Relaxed structures from a DFT study of an O vacancy near the interface of amorphous HfO2 on amorphous In3GaZn2O8

They can include metastable forms and reference structures, such as a clean host or a free molecule. Learned potentials proposed many of the starting structures, and made any amorphous part.

A reaction's end (Ga10Hf40In30O159Zn20), relaxed in r2SCAN:
259
Lattice="11 0 0 0 11 0 0 0 26.6804" pbc="T T T"
O 4.369 5.667 0.282
In 1.808 9.174 0.269
O 4.119 0.173 0.557
O 3.601 8.242 0.643
Ga 0.914 4.117 0.749
O 10.559 5.449 0.951
Zn 4.885 1.88 1.105
In 9.747 1.965 1.073
O 0.397 7.81 1.128
O 6.849 10.029 1.128
O 7.041 5.225 1.387
Zn 6.855 7.268 1.425
O 8.801 7.425 1.569
In 9.856 9.352 1.769
O 0.858 10.293 1.797
In 4.826 9.624 1.949
O 0.609 2.685 1.957
O 2.001 5.084 1.972
In 3.734 6.509 2.057
O 9.206 0.304 2.333
O 6.426 2.224 2.395
In 8.894 5.311 2.351
Ga 0.776 6.47 2.415
Zn 7.243 0.371 2.454
In 1.833 1.018 2.455
Zn 5.94 4.077 2.458
O 3.562 2.223 2.584
O 5.415 7.666 2.718
O 9.137 3.225 2.794
O 2.192 7.355 3.233
O 3.16 10.416 3.171
Zn 3.051 3.898 3.399
O 4.657 5.063 3.452
O 5.804 10.697 3.623
O 10.554 5.912 3.678
Zn 4.35 0.92 3.929
Zn 7.713 2.466 3.946
O 10.403 9.084 3.887
In 1.647 9.186 3.91
In 10.972 3.552 4.057
O 7.911 5.66 4.233
O 0.659 1.376 4.294
In 9.975 0.102 4.554
In 5.776 6.614 4.664
In 9.263 7.414 4.695
O 8.036 0.714 4.899
O 1.863 3.978 4.885
O 7.29 8.113 4.891
In 6.661 9.944 5.418
O 3.509 1.415 5.533
O 7.027 3.118 5.646
O 9.764 3.73 5.71
O 3.888 6.925 5.77
Ga 8.06 4.692 5.867
O 1.913 9.128 5.964
In 1.545 1.363 6.281
In 2.621 5.306 6.309
O 6.301 5.503 6.356
O 4.781 9.739 6.464
O 10.742 0.102 6.551
O 9.876 8.032 6.575
Ga 3.465 8.437 6.721
Ga 4.254 0.461 6.939
In 7.649 1.487 6.932
Zn 5.479 3.6 6.875
Zn 0.323 9.216 7.044
O 7.554 10.416 7.243
O 5.592 1.593 7.443
O 8.761 5.4 7.476
O 0.985 5.623 7.497
O 3.808 4.209 7.552
In 10.535 4.066 7.722
O 2.71 0.411 7.909
O 0.84 2.377 7.979
Ga 9.105 7.149 7.951
O 9.067 2.357 8.116
Zn 6.462 6.045 8.166
O 3.026 8.101 8.524
In 10.309 0.609 8.591
O 6.359 4.056 8.799
O 7.507 7.641 8.761
O 0.537 9.782 8.927
Zn 1.381 6.719 9.047
In 7.041 9.765 9.136
O 10.358 7.065 9.301
Zn 2.102 2.078 9.422
Zn 5.434 1.353 9.454
In 2.643 9.979 9.506
In 4.362 4.456 9.591
O 4.926 10.428 9.623
O 7.29 1.164 9.763
In 8.02 3.356 9.791
O 10.031 4.285 9.833
O 5.348 6.393 9.777
O 9.087 10.056 9.773
O 3.996 2.459 9.932
O 2.684 5.66 10.211
Ga 10.515 8.812 10.306
O 10.449 1.26 10.536
In 3.763 7.39 10.651
O 2.302 0.551 10.786
Ga 9.777 5.95 10.809
O 1.268 7.906 10.768
In 6.991 7.106 11.041
O 1.651 3.038 11.213
O 7.982 5.294 11.184
O 6.593 9.126 11.167
In 8.575 0.59 11.299
O 9.141 7.696 11.37
In 10.614 3.088 11.642
O 3.471 9.175 11.599
Ga 5.1 10.155 11.594
O 8.499 2.72 11.803
Zn 0.755 0.403 11.871
In 3.561 1.969 11.981
O 4.052 4.104 12.107
In 2.051 4.879 12.091
O 10.828 9.706 12.101
O 10.87 5.29 12.191
O 5.423 0.915 12.261
O 5.258 6.842 12.474
In 1.376 8.356 12.806
Zn 8.083 4.273 12.916
In 9.135 8.808 13.147
O 8.068 10.696 13.065
O 10.786 1.512 13.166
Ga 4.991 5.179 13.221
O 2.273 6.502 13.45
O 2.599 1.002 13.593
O 5.175 9.86 13.661
O 6.409 4.177 13.773
O 1.21 3.913 13.944
O 10.695 7.585 13.951
O 7.675 7.685 14.04
Zn 5.816 8.041 13.961
Hf 6.355 0.413 14.207
O 9.262 4.65 14.396
Hf 0.076 5.665 14.383
Zn 3.371 10.375 14.355
Zn 9.764 0.712 14.692
Hf 1.163 2.053 14.678
O 2.248 8.781 14.726
O 4.332 5.323 14.979
O 5.218 1.954 15.063
O 8.066 0.429 15.416
Hf 3.125 6.966 15.384
O 0.457 10.932 15.38
Zn 8.31 6.735 15.54
O 10.413 2.413 15.679
Hf 5.827 3.922 15.728
O 4.888 7.984 15.681
O 1.532 5.839 15.943
O 5.817 10.749 16.146
O 2.463 2.4 16.204
O 7.496 2.828 16.349
O 10.033 5.998 16.256
O 3.095 10.74 16.311
Hf 9.267 3.9 16.373
O 6.963 5.468 16.361
Hf 1.349 9.735 16.641
Hf 4.327 1.232 16.794
O 7.649 7.966 17.04
Hf 5.814 8.944 17.195
Hf 7.79 0.943 17.317
O 4.656 3.438 17.317
O 2.512 7.83 17.33
O 10.805 8.31 17.395
O 0.131 4.11 17.578
Hf 0.638 6.44 17.677
O 9.483 10.676 17.669
Hf 2.009 3.329 17.887
O 5.912 1.273 18.246
O 8.638 4.651 18.176
O 9.231 2.066 18.256
Hf 7.076 6.009 18.33
Hf 9.037 8.804 18.345
O 5.31 7.368 18.413
O 4.504 9.888 18.549
O 7.233 10.049 18.539
O 1.286 10.662 18.469
O 3.346 1.888 18.643
O 2.196 5.168 18.738
O 0.872 2.138 19.107
Hf 10.479 0.551 19.221
Hf 3.593 8.14 19.318
Hf 5.213 2.973 19.37
Hf 10.058 3.668 19.378
O 6.032 4.765 19.364
O 10.683 5.872 19.489
O 8.353 7.159 19.463
O 1.476 7.712 19.748
Hf 2.498 0.631 20.034
O 9.981 9.452 20.06
Hf 5.949 10.732 20.058
O 6.807 2.288 20.402
Hf 1.536 5.771 20.628
O 4.489 1.014 20.692
O 9.788 1.929 20.694
O 8.704 4.481 20.671
O 3.637 6.595 20.651
O 2.746 9.678 20.733
O 5.168 9.06 20.927
O 0.644 0.162 20.979
O 0.457 4.01 21.011
O 4.284 3.644 21.084
Hf 9.331 6.313 21.107
Hf 0.741 9.059 21.212
O 7.376 10.681 21.45
O 2.272 1.905 21.668
Hf 7.476 3.417 21.825
O 0.122 6.966 21.893
Hf 0.286 2.151 22.025
O 8.079 7.583 22.031
Hf 4.4 5.436 22.155
O 6.429 5.12 22.306
O 2.28 5.578 22.506
Hf 4.08 2.106 22.591
Hf 3.994 9.064 22.574
Hf 8.325 9.482 22.608
O 2.03 8.513 22.838
O 10.321 9.402 22.874
O 8.879 5.349 23.035
O 4.245 0.005 23.097
O 6.158 2.261 23.127
O 8.803 2.639 23.211
O 4.909 7.243 23.221
O 0.365 0.792 23.625
O 4.047 3.983 23.568
Hf 7.244 6.481 23.715
O 0.355 3.297 23.773
Hf 1.347 6.803 23.809
O 7.269 8.559 24.109
O 8.567 10.846 24.333
Hf 7.445 1.624 24.46
O 3.121 1.824 24.519
Hf 9.641 4.184 24.561
O 4.02 9.1 24.767
Hf 10.701 10.231 24.757
O 5.801 5.605 24.933
O 10.945 5.815 24.897
O 2.842 6.238 24.998
Hf 3.937 0.067 25.2
Hf 1.046 1.954 25.188
O 0.531 8.318 25.238
O 6.136 0.244 25.291
Hf 3.874 4.232 25.546
O 8.448 6.031 25.453
Hf 4.561 7.256 25.524
O 1.834 10.755 25.528
O 8.061 3.132 25.633
Hf 7.3 9.631 25.883
O 10.571 0.752 26.165
O 10.636 3.266 26.213
O 9.313 9.13 26.227
O 5.277 3.069 26.327
O 2.194 3.428 26.283
Zn 6.783 4.519 26.29
Hf 10.055 7.044 26.312
O 6.261 7.971 26.383

A reaction's end (Ga10H2Hf40In30O159Zn20), relaxed in HSE06:
261
Lattice="11 0 0 0 11 0 0 0 26.6804" pbc="T T T"
H 7.685 1.882 0.169
H 7.633 1.146 0.34
O 4.357 5.724 0.264
In 1.788 9.241 0.282
O 4.118 0.186 0.541
O 3.565 8.286 0.631
Ga 0.879 4.149 0.73
O 10.546 5.488 0.934
Zn 4.843 1.887 1.14
O 0.393 7.858 1.13
O 6.819 10.118 1.107
In 9.899 1.885 1.161
O 7.058 5.228 1.379
Zn 6.851 7.273 1.41
O 8.796 7.447 1.56
O 0.788 10.417 1.698
In 9.866 9.361 1.78
O 1.995 5.128 1.922
In 4.815 9.636 1.925
O 0.672 2.722 1.976
In 3.727 6.549 2.037
In 8.905 5.312 2.337
O 9.186 0.294 2.359
Zn 5.947 4.081 2.441
Ga 0.773 6.5 2.396
In 1.814 1.01 2.547
O 6.376 2.214 2.498
Zn 7.224 0.337 2.564
O 3.534 2.212 2.623
O 5.406 7.687 2.7
O 9.168 3.223 2.773
O 3.12 10.386 3.149
O 2.191 7.367 3.224
Zn 3.037 3.94 3.343
O 4.658 5.091 3.411
O 10.552 5.921 3.651
O 5.763 10.645 3.666
Zn 4.337 0.907 3.943
O 10.419 9.079 3.885
Zn 7.755 2.477 3.956
In 1.668 9.155 3.997
In 10.982 3.594 4.082
O 7.923 5.649 4.221
O 0.616 1.428 4.338
In 9.983 0.082 4.576
In 5.76 6.601 4.654
In 9.25 7.419 4.676
O 1.874 4.062 4.84
O 8.039 0.688 4.893
O 7.27 8.089 4.897
In 6.647 9.906 5.446
O 3.465 1.338 5.552
O 7.059 3.11 5.659
O 9.778 3.769 5.719
O 3.891 6.908 5.795
Ga 8.063 4.699 5.868
O 1.924 9.071 6.032
In 1.524 1.299 6.318
In 2.615 5.298 6.322
O 6.305 5.495 6.337
O 4.783 9.714 6.502
O 10.734 0.068 6.576
O 9.868 7.989 6.565
Ga 3.486 8.403 6.773
In 7.641 1.47 6.923
Zn 5.496 3.593 6.885
Ga 4.245 0.432 6.966
Zn 0.304 9.181 7.068
O 7.535 10.412 7.25
O 5.586 1.579 7.425
O 3.822 4.221 7.548
O 8.742 5.381 7.494
O 0.998 5.587 7.532
In 10.532 4.048 7.729
O 2.709 0.386 7.943
O 0.835 2.361 7.976
Ga 9.101 7.126 7.953
O 9.064 2.325 8.101
Zn 6.476 6.018 8.16
In 10.289 0.587 8.606
O 3.042 8.089 8.572
O 6.358 4.037 8.809
O 7.503 7.634 8.75
O 0.522 9.768 8.949
Zn 1.379 6.696 9.083
In 7.04 9.749 9.138
O 10.346 7.05 9.306
Zn 5.436 1.359 9.448
Zn 2.095 2.061 9.431
In 2.629 9.96 9.533
In 4.354 4.45 9.578
O 4.955 10.436 9.612
O 7.294 1.19 9.778
In 8.025 3.338 9.78
O 10.013 4.267 9.826
O 5.349 6.367 9.77
O 9.07 10.056 9.781
O 3.993 2.466 9.938
O 2.701 5.656 10.242
Ga 10.501 8.8 10.317
O 10.435 1.248 10.538
In 3.787 7.371 10.659
O 2.298 0.539 10.796
Ga 9.765 5.936 10.809
O 1.238 7.897 10.786
In 6.983 7.087 11.021
O 1.637 3.034 11.208
O 7.978 5.293 11.179
O 6.573 9.092 11.151
In 8.565 0.597 11.302
O 9.126 7.687 11.363
In 10.61 3.077 11.633
O 3.485 9.163 11.553
Ga 5.102 10.15 11.575
O 8.507 2.724 11.793
Zn 0.74 0.394 11.876
In 3.554 1.962 11.977
O 4.026 4.081 12.136
In 2.043 4.859 12.101
O 10.811 9.695 12.111
O 10.862 5.27 12.178
O 5.406 0.906 12.251
O 5.253 6.821 12.464
In 1.327 8.32 12.814
Zn 8.066 4.262 12.913
O 8.047 10.686 13.044
In 9.109 8.8 13.127
O 10.782 1.516 13.166
Ga 4.971 5.169 13.225
O 2.253 6.491 13.447
O 2.595 1.008 13.584
O 5.161 9.862 13.647
O 6.392 4.177 13.772
O 1.2 3.91 13.939
O 10.658 7.565 13.935
Zn 5.8 8.04 13.943
O 7.663 7.716 14.056
Hf 6.341 0.413 14.197
Zn 3.353 10.368 14.345
O 9.249 4.644 14.394
Hf 0.061 5.649 14.374
Zn 9.765 0.73 14.712
Hf 1.161 2.048 14.671
O 2.222 8.778 14.702
O 4.323 5.332 14.979
O 5.213 1.953 15.062
O 8.049 0.454 15.395
Hf 3.102 6.97 15.379
O 0.457 10.943 15.386
Zn 8.294 6.741 15.54
O 10.418 2.43 15.674
Hf 5.817 3.927 15.726
O 4.863 7.99 15.666
O 1.514 5.838 15.933
O 5.813 10.758 16.142
O 2.455 2.402 16.201
O 10.023 5.996 16.242
O 7.482 2.836 16.348
O 3.088 10.741 16.3
Hf 9.255 3.901 16.373
O 6.948 5.472 16.36
Hf 1.347 9.74 16.645
Hf 4.312 1.243 16.789
O 7.627 7.964 17.048
Hf 5.791 8.946 17.182
Hf 7.764 0.951 17.302
O 4.648 3.43 17.307
O 2.476 7.839 17.307
O 10.78 8.319 17.391
O 0.113 4.123 17.576
Hf 0.618 6.446 17.661
O 9.445 10.689 17.664
Hf 1.988 3.34 17.874
O 5.892 1.277 18.249
O 9.221 2.081 18.225
O 8.629 4.67 18.166
Hf 7.063 6.02 18.324
Hf 9.015 8.817 18.342
O 5.291 7.382 18.407
O 4.487 9.891 18.532
O 7.203 10.051 18.526
O 1.265 10.68 18.46
O 3.328 1.909 18.638
O 2.169 5.175 18.728
O 0.861 2.151 19.095
Hf 10.461 0.57 19.2
O 6.006 4.777 19.336
Hf 3.593 8.152 19.341
Hf 5.194 2.985 19.368
Hf 10.041 3.682 19.369
O 10.673 5.893 19.483
O 8.336 7.176 19.465
O 1.478 7.727 19.753
Hf 2.465 0.664 20.031
O 9.97 9.474 20.041
Hf 5.904 10.73 20.032
O 6.791 2.329 20.395
Hf 1.52 5.786 20.619
O 3.616 6.584 20.64
O 4.463 1.031 20.68
O 9.776 1.945 20.657
O 8.685 4.503 20.651
O 2.711 9.711 20.73
O 5.104 9.054 20.897
O 0.614 0.189 20.965
O 0.425 4.026 21.005
O 4.272 3.663 21.088
Hf 9.319 6.327 21.093
Hf 0.717 9.081 21.199
O 7.323 10.662 21.429
O 2.241 1.93 21.666
Hf 7.456 3.456 21.814
O 0.106 6.983 21.884
Hf 0.244 2.166 22.018
O 8.085 7.599 22.041
Hf 4.376 5.458 22.167
O 6.406 5.158 22.297
O 2.256 5.597 22.503
Hf 4.052 2.131 22.581
Hf 3.951 9.096 22.568
Hf 8.297 9.504 22.604
O 2 8.533 22.828
O 10.296 9.425 22.859
O 8.849 5.345 23.014
O 4.202 0.036 23.082
O 6.143 2.275 23.097
O 8.809 2.618 23.147
O 4.859 7.279 23.203
O 0.344 0.811 23.616
O 4.041 4 23.577
Hf 7.232 6.514 23.7
O 0.325 3.308 23.775
Hf 1.323 6.827 23.8
O 7.227 8.589 24.094
O 8.547 10.857 24.313
Hf 7.44 1.653 24.402
O 3.103 1.853 24.522
Hf 9.629 4.222 24.538
O 3.989 9.134 24.746
Hf 10.678 10.249 24.743
O 5.769 5.668 24.913
O 10.928 5.839 24.895
O 2.823 6.263 24.989
Hf 3.921 0.097 25.185
O 6.111 0.262 25.225
Hf 1.019 1.969 25.178
O 0.502 8.343 25.231
O 7.956 3.306 25.436
O 8.438 6.138 25.414
Hf 3.834 4.277 25.548
Hf 4.532 7.302 25.507
O 1.814 10.782 25.511
Hf 7.27 9.66 25.869
O 10.533 0.778 26.131
O 10.566 3.26 26.243
O 2.136 3.482 26.238
O 9.286 9.167 26.227
Zn 6.724 4.594 26.27
Hf 10.038 7.09 26.306
O 5.218 3.142 26.414
O 6.22 8.025 26.396

A reaction's end (Ga10H2Hf40In30O159Zn20), relaxed in HSE06:
261
Lattice="11 0 0 0 11 0 0 0 26.6804" pbc="T T T"
O 5.259 3.347 0.061
O 4.325 5.81 0.339
In 1.749 9.199 0.28
O 4.147 0.183 0.538
Ga 0.817 4.089 0.723
O 3.553 8.332 0.672
In 9.553 1.921 0.89
O 10.432 5.476 0.925
H 8.315 3.136 0.962
O 0.308 7.83 1.126
Zn 4.788 1.854 1.177
O 6.783 10.066 1.202
O 7.091 5.421 1.395
Zn 6.873 7.452 1.579
In 9.801 9.401 1.802
O 0.797 10.3 1.811
O 0.432 2.655 1.877
O 1.903 5.103 1.915
Zn 5.778 4.137 2.026
In 4.776 9.677 1.979
In 3.659 6.6 2.1
O 8.692 7.65 2.26
O 9.154 0.332 2.381
In 1.672 1.078 2.448
In 8.842 5.169 2.44
Ga 0.675 6.456 2.378
Zn 7.163 0.474 2.455
O 3.402 2.222 2.597
O 6.262 2.278 2.567
O 5.309 7.74 2.795
O 3.052 10.473 3.132
O 9.148 3.254 3.224
O 2.068 7.39 3.192
Zn 3.017 3.967 3.322
O 4.642 5.083 3.325
O 10.5 5.907 3.666
O 5.702 10.751 3.652
In 1.558 9.229 3.832
Zn 4.217 0.951 3.95
Zn 7.54 2.55 4.031
O 10.387 9.239 3.953
In 10.944 3.627 4.199
O 0.609 1.4 4.332
O 7.865 5.667 4.322
In 9.866 0.235 4.501
In 9.106 7.499 4.49
In 5.729 6.571 4.664
O 1.855 4.095 4.818
O 7.932 0.717 4.932
O 7.162 8.122 4.966
In 6.556 9.961 5.407
O 3.398 1.364 5.594
O 3.772 6.932 5.688
O 7.05 3.141 5.803
O 9.807 3.845 5.871
O 1.817 9.264 5.872
Ga 8.061 4.725 5.951
In 1.47 1.147 6.324
In 2.585 5.309 6.329
O 6.224 5.525 6.386
O 4.69 9.738 6.424
O 10.598 0.081 6.514
O 9.803 7.9 6.457
Ga 3.34 8.465 6.614
Zn 5.465 3.614 6.94
Zn 0.178 9.17 6.939
Ga 4.194 0.432 6.987
In 7.599 1.455 6.99
O 7.443 10.4 7.241
O 5.532 1.575 7.437
O 3.781 4.241 7.568
O 8.648 5.347 7.625
O 0.996 5.56 7.569
In 10.555 4.028 7.801
Ga 9.087 7.099 7.914
O 2.669 0.307 7.972
O 0.807 2.273 7.975
O 9.044 2.311 8.139
Zn 6.403 6.045 8.203
O 2.876 8.09 8.357
In 10.269 0.585 8.592
O 7.495 7.626 8.758
O 0.425 9.756 8.836
O 6.294 4.061 8.864
Zn 1.446 6.765 9.041
In 6.991 9.708 9.122
O 10.344 7.051 9.28
Zn 2.104 1.941 9.397
Zn 5.399 1.34 9.454
In 4.293 4.47 9.599
In 2.561 9.795 9.551
O 4.963 10.408 9.609
O 7.258 1.233 9.767
In 7.993 3.364 9.781
O 5.277 6.411 9.849
O 9.013 10.056 9.767
O 3.957 2.457 9.921
O 10.026 4.245 9.852
O 2.654 5.679 10.286
Ga 10.458 8.81 10.26
O 10.416 1.208 10.543
O 1.269 8.05 10.707
O 2.294 0.446 10.773
Ga 9.781 5.928 10.79
In 7.004 7.078 10.983
In 3.799 7.204 11.113
O 1.636 2.974 11.215
O 7.995 5.282 11.176
O 6.599 9.081 11.178
In 8.518 0.59 11.273
O 9.142 7.675 11.351
In 10.6 3.037 11.615
O 3.52 9.143 11.588
Ga 5.118 10.136 11.559
O 8.502 2.712 11.787
Zn 0.737 0.382 11.864
In 3.548 1.925 11.945
O 4.041 4.073 12.115
In 2.028 4.798 12.12
O 10.79 9.692 12.106
O 5.405 0.887 12.245
O 10.87 5.26 12.179
O 5.402 6.756 12.552
In 1.327 8.331 12.781
Zn 8.041 4.234 12.906
O 8.053 10.694 13.035
In 9.128 8.802 13.11
O 10.82 1.518 13.168
O 2.588 6.601 13.19
Ga 4.977 5.103 13.27
O 2.618 1.003 13.575
O 5.199 9.851 13.666
O 6.391 4.098 13.8
O 10.708 7.511 13.878
O 1.231 3.938 13.956
Zn 5.881 8.052 13.977
O 7.737 7.749 14.118
Hf 6.369 0.404 14.202
Zn 3.379 10.362 14.321
O 9.204 4.607 14.409
Hf 10.982 5.598 14.37
Zn 9.803 0.725 14.704
Hf 1.198 2.039 14.68
O 2.233 8.77 14.666
O 4.324 5.294 15.008
O 5.228 1.92 15.093
Hf 3.152 6.993 15.334
O 8.092 0.444 15.39
O 0.506 10.952 15.391
Zn 8.303 6.713 15.577
O 10.453 2.437 15.652
O 4.911 7.972 15.674
Hf 5.829 3.892 15.766
O 1.504 5.918 15.809
O 2.489 2.364 16.212
O 10.025 5.952 16.249
O 5.879 10.738 16.16
O 3.142 10.699 16.282
O 7.495 2.807 16.373
Hf 9.268 3.859 16.409
O 6.961 5.443 16.384
Hf 1.391 9.718 16.643
Hf 4.359 1.188 16.822
O 7.668 7.932 17.071
Hf 5.842 8.927 17.196
Hf 7.814 0.916 17.304
O 4.659 3.4 17.34
O 2.521 7.816 17.265
O 10.826 8.284 17.375
O 0.188 4.115 17.563
Hf 0.68 6.414 17.63
O 9.498 10.661 17.661
Hf 2.067 3.31 17.888
O 9.294 2.074 18.178
O 8.666 4.647 18.192
O 5.957 1.252 18.271
Hf 7.096 6.001 18.348
Hf 9.073 8.786 18.348
O 5.339 7.362 18.415
O 4.537 9.881 18.527
O 7.261 10.023 18.526
O 1.333 10.65 18.452
O 3.392 1.863 18.656
O 2.233 5.179 18.691
O 0.931 2.124 19.085
Hf 10.537 0.549 19.178
O 6.034 4.758 19.346
Hf 5.257 2.951 19.403
Hf 10.099 3.666 19.371
Hf 3.653 8.13 19.359
O 10.727 5.878 19.473
O 8.378 7.155 19.48
O 1.547 7.705 19.733
O 10.047 9.443 20.024
Hf 5.974 10.7 20.043
Hf 2.548 0.631 20.058
O 6.869 2.329 20.415
O 9.849 1.915 20.619
Hf 1.581 5.765 20.603
O 4.552 1.012 20.696
O 8.762 4.467 20.691
O 3.677 6.566 20.661
O 2.778 9.678 20.727
O 5.166 9.02 20.879
O 0.682 0.161 20.953
O 0.516 3.991 20.965
O 4.343 3.631 21.129
Hf 9.367 6.309 21.103
Hf 0.776 9.052 21.189
O 7.392 10.625 21.426
O 2.331 1.893 21.677
Hf 7.524 3.409 21.875
O 0.177 6.954 21.865
Hf 0.325 2.126 21.988
O 8.119 7.586 22.049
Hf 4.441 5.421 22.199
O 6.463 5.111 22.339
O 2.317 5.55 22.495
Hf 4.155 2.104 22.627
Hf 4.031 9.05 22.569
Hf 8.366 9.483 22.623
O 2.08 8.495 22.81
O 10.378 9.391 22.84
O 8.897 5.37 23.018
O 6.234 2.219 23.139
O 8.953 2.549 23.128
O 4.217 10.991 23.07
O 4.999 7.251 23.188
O 0.455 0.784 23.605
O 4.13 3.985 23.647
O 0.466 3.288 23.694
Hf 7.249 6.54 23.703
Hf 1.43 6.805 23.776
O 7.314 8.611 24.154
O 8.677 10.818 24.273
Hf 9.732 4.161 24.43
Hf 7.572 1.589 24.491
O 3.206 1.822 24.56
O 4.032 9.076 24.731
Hf 10.757 10.271 24.722
O 10.992 5.838 24.833
O 5.818 5.69 25.002
O 2.92 6.254 24.978
Hf 3.972 0.034 25.18
O 6.103 0.222 25.151
Hf 1.122 1.984 25.16
O 0.557 8.33 25.213
O 7.983 3.4 25.26
O 8.465 6.212 25.43
O 1.88 10.726 25.525
Hf 3.901 4.336 25.622
Hf 4.625 7.327 25.6
Hf 7.339 9.765 25.942
O 10.692 0.772 26.139
O 10.671 3.295 26.074
Hf 10.126 7.043 26.212
O 2.209 3.483 26.287
Zn 7.001 4.724 26.269
O 9.315 9.103 26.335
H 8.069 0.849 26.398
O 6.284 8.076 26.474
